Relaxed structures: Fm-3m BaTe(100) on P-3m1 La2O3(0001)

5 cells of BaTe(100) on 9 of La2O3(0001), with [001] along [1-100]; the film is strained by +0.6% and −3.2% in the plane and +0.6% along its normal. The learned potential PET-MAD placed the film on the substrate, for up to three pairs of terminations. DFT then relaxed up to 6 Å on each side of the interface, with the rest of the substrate held and the rest of the film rigid, and the same atoms of each slab alone.

The interface (30 Ba, 54 La, 81 O and 30 Te atoms), relaxed in r2SCAN+rVV10:
195
Lattice="0 6.7967 0 -17.6584 -3.3984 0 0 0 50.4" pbc="T T F"
O -13.736 -1.136 6.751
O -9.812 -1.136 6.751
O -15.698 2.262 6.751
O -11.774 2.262 6.751
O -7.849 2.262 6.751
O -3.925 2.262 6.751
O -0.001 2.262 6.751
O -5.888 5.66 6.751
O -1.963 5.66 6.751
La -15.699 -2.271 7.379
La -13.737 1.127 7.379
La -9.813 1.127 7.379
La -5.889 1.127 7.379
La -1.965 1.127 7.379
La -11.775 4.525 7.379
La -7.851 4.525 7.379
La -3.927 4.525 7.379
La -0.003 4.525 7.379
O -17.656 -3.392 8.914
O -15.694 0.007 8.914
O -11.77 0.007 8.914
O -7.846 0.007 8.914
O -3.921 0.007 8.914
O -13.732 3.405 8.914
O -9.808 3.405 8.914
O -5.883 3.405 8.914
O -1.959 3.405 8.914
La -13.737 -1.135 10.408
La -9.813 -1.135 10.408
La -15.699 2.263 10.408
La -11.775 2.263 10.408
La -7.851 2.263 10.408
La -3.927 2.263 10.408
La -0.003 2.263 10.408
La -5.889 5.662 10.408
La -1.965 5.662 10.408
O -15.694 -2.265 11.081
O -11.77 -2.265 11.081
O -17.656 1.134 11.081
O -13.732 1.134 11.081
O -9.808 1.134 11.081
O -5.884 1.134 11.081
O -1.96 1.134 11.081
O -7.846 4.532 11.081
O -3.922 4.532 11.081
O -13.734 -1.133 12.847
O -9.81 -1.133 12.847
O -5.886 -1.133 12.847
O -15.696 2.266 12.847
O -11.772 2.266 12.847
O -7.848 2.266 12.847
O -3.924 2.266 12.847
O 0 2.266 12.847
O -1.962 5.664 12.847
La -15.696 -2.266 13.505
La -11.772 -2.266 13.505
La -13.734 1.133 13.505
La -9.81 1.133 13.505
La -5.886 1.133 13.505
La -1.962 1.133 13.505
La -7.848 4.531 13.505
La -3.924 4.531 13.505
La 0 4.531 13.505
O -15.696 0 14.996
O -11.772 0 14.996
O -7.848 0 14.996
O -3.924 0 14.996
O 0 0 14.996
O -13.734 3.398 14.996
O -9.81 3.398 14.996
O -5.886 3.398 14.996
O -1.962 3.398 14.996
La -13.734 -1.133 16.486
La -9.81 -1.133 16.486
La -5.886 -1.133 16.486
La -15.696 2.266 16.486
La -11.772 2.266 16.486
La -7.848 2.266 16.486
La -3.924 2.266 16.486
La 0 2.266 16.486
La -1.962 5.664 16.486
O -15.696 -2.266 17.145
O -11.772 -2.266 17.145
O -13.734 1.133 17.145
O -9.81 1.133 17.145
O -5.886 1.133 17.145
O -1.962 1.133 17.145
O -7.848 4.531 17.145
O -3.924 4.531 17.145
O 0 4.531 17.145
O -9.78 -1.166 18.84
O -1.991 5.631 18.839
O -5.884 -1.036 18.961
O -11.737 2.186 18.961
O -7.88 2.233 19.009
O -3.89 2.232 19.011
O -0.035 2.186 18.961
O -13.736 -1.051 19.072
O -15.691 2.349 19.072
La -9.805 1 19.63
La -1.964 1 19.631
La -5.886 1.222 19.619
La -11.713 4.501 19.586
La -7.833 4.543 19.573
La -3.937 4.541 19.573
La -0.057 4.503 19.585
La -15.698 -2.166 19.667
La -13.731 1.231 19.668
O -5.885 3.671 20.886
O -16.147 0.156 21.074
O -13.275 3.551 21.081
O -8.172 -0.264 21.181
O -3.592 -0.27 21.186
O -11.436 -0.331 21.272
O -0.331 6.465 21.27
O -9.804 3.302 21.363
O -1.963 3.304 21.367
O -5.881 1.189 22.122
O -15.687 -2.317 22.259
O -13.737 1.078 22.267
La -5.882 5.631 22.338
La -13.587 -1.248 22.459
La -15.835 2.153 22.453
La -7.881 2.253 22.609
La -3.883 2.251 22.614
La -11.744 2.224 22.677
La -0.02 2.227 22.675
La -9.738 -1.242 22.812
La -2.026 5.554 22.812
O -7.579 4.416 23.353
O -4.19 4.413 23.363
O -17.453 0.971 23.622
O -9.695 1.064 23.58
O -2.063 1.065 23.581
O -11.962 4.369 23.624
Te -5.87 1.055 25.568
Te -16.366 -2.388 25.787
Te -13.031 1.01 25.797
Ba -5.868 4.433 25.812
Ba -12.757 -2.39 26.117
Ba -16.64 1.009 26.113
Ba -9.467 1.096 26.15
Ba -2.273 1.097 26.15
Te -9.36 4.509 26.27
Te -2.379 4.51 26.27
Ba -5.865 1.039 29.521
Te -5.864 4.436 29.519
Ba -16.456 -2.373 29.559
Te -12.94 -2.374 29.628
Te -16.448 1.025 29.625
Ba -12.931 1.025 29.559
Te -9.398 1.055 29.659
Te -2.33 1.056 29.659
Ba -9.371 4.453 29.659
Ba -2.357 4.453 29.659
Te -16.46 -2.359 33.124
Ba -12.928 -2.359 33.124
Ba -16.46 1.04 33.124
Te -12.928 1.04 33.124
Ba -9.396 1.04 33.124
Te -5.865 1.04 33.124
Ba -2.333 1.04 33.124
Te -9.396 4.438 33.124
Ba -5.865 4.438 33.124
Te -2.333 4.438 33.124
Ba -16.46 -2.359 36.654
Te -12.928 -2.359 36.654
Te -16.46 1.04 36.654
Ba -12.928 1.04 36.654
Te -9.396 1.04 36.654
Ba -5.865 1.04 36.654
Te -2.333 1.04 36.654
Ba -9.396 4.438 36.654
Te -5.865 4.438 36.654
Ba -2.333 4.438 36.654
Te -16.456 -2.354 40.162
Ba -12.923 -2.356 40.185
Ba -16.455 1.042 40.185
Te -12.925 1.045 40.162
Ba -9.392 1.042 40.185
Te -5.861 1.045 40.162
Ba -2.328 1.042 40.185
Te -9.393 4.443 40.162
Ba -5.86 4.441 40.185
Te -2.33 4.443 40.162
Ba -16.456 -2.356 43.595
Ba -12.924 1.043 43.595
Ba -5.861 1.043 43.595
Ba -9.392 4.441 43.595
Ba -2.329 4.441 43.595
Te -12.922 -2.353 43.679
Te -16.454 1.045 43.679
Te -9.39 1.045 43.679
Te -2.327 1.045 43.679
Te -5.859 4.443 43.679

The strained slab of Fm-3m BaTe(100) alone (30 Ba and 30 Te atoms), relaxed in r2SCAN+rVV10:
60
Lattice="0 6.7967 0 -17.6584 -3.3984 0 0 0 30.72" pbc="T T F"
Te -16.452 -2.381 6.571
Te -12.919 1.017 6.57
Te -5.856 1.018 6.57
Te -9.387 4.416 6.571
Te -2.324 4.415 6.567
Ba -12.922 -2.383 6.652
Ba -16.454 1.016 6.652
Ba -9.389 1.016 6.655
Ba -2.327 1.013 6.652
Ba -5.856 4.414 6.652
Ba -16.454 -2.383 10.064
Te -12.921 -2.382 10.087
Te -16.453 1.017 10.088
Ba -12.922 1.015 10.064
Te -9.389 1.017 10.089
Ba -5.859 1.014 10.065
Te -2.326 1.016 10.087
Ba -9.39 4.413 10.062
Te -5.857 4.414 10.087
Ba -2.328 4.412 10.063
Te -16.454 -2.385 13.597
Ba -12.923 -2.385 13.597
Ba -16.454 1.014 13.597
Te -12.923 1.014 13.597
Ba -9.391 1.014 13.597
Te -5.859 1.014 13.597
Ba -2.328 1.014 13.597
Te -9.391 4.412 13.597
Ba -5.859 4.412 13.597
Te -2.328 4.412 13.597
Ba -16.454 -2.385 17.127
Te -12.923 -2.385 17.127
Te -16.454 1.014 17.127
Ba -12.923 1.014 17.127
Te -9.391 1.014 17.127
Ba -5.859 1.014 17.127
Te -2.328 1.014 17.127
Ba -9.391 4.412 17.127
Te -5.859 4.412 17.127
Ba -2.328 4.412 17.127
Te -16.451 -2.38 20.635
Te -12.92 1.019 20.635
Te -5.856 1.019 20.635
Te -9.388 4.417 20.635
Te -2.325 4.417 20.635
Ba -12.918 -2.382 20.659
Ba -16.45 1.016 20.659
Ba -9.386 1.016 20.659
Ba -2.323 1.016 20.659
Ba -5.855 4.415 20.659
Ba -16.451 -2.382 24.068
Ba -12.919 1.017 24.068
Ba -5.856 1.017 24.068
Ba -9.387 4.415 24.068
Ba -2.324 4.415 24.068
Te -12.917 -2.379 24.152
Te -16.448 1.019 24.152
Te -9.385 1.019 24.152
Te -2.322 1.019 24.152
Te -5.853 4.417 24.152
